Relaxed crystal structures

SrGe2 (I41/amd), no spin, relaxed in r2SCAN:
{"group": "I4_1/amd", "origin": 2, "cell": {"a": 4.609, "c": 14.367}, "sites": [["Sr", "4a", 0, 0.75, 0.125], ["Ge", "8e", 0, 0.25, 0.2904]]}

ScSn2 (Cmcm), relaxed in r2SCAN:
{"group": "Cmcm", "cell": {"a": 4.237, "b": 15.784, "c": 4.234}, "sites": [["Sc", "4c", 0, 0.0991, 0.25], ["Sn", "4c", 0, 0.4353, 0.25], ["Sn", "4c", 0, 0.7495, 0.25]]}

AcGe2 (I41/amd), relaxed in r2SCAN:
{"group": "I4_1/amd", "origin": 2, "cell": {"a": 4.515, "c": 15.437}, "sites": [["Ac", "4a", 0, 0.75, 0.125], ["Ge", "8e", 0, 0.25, 0.2921]]}
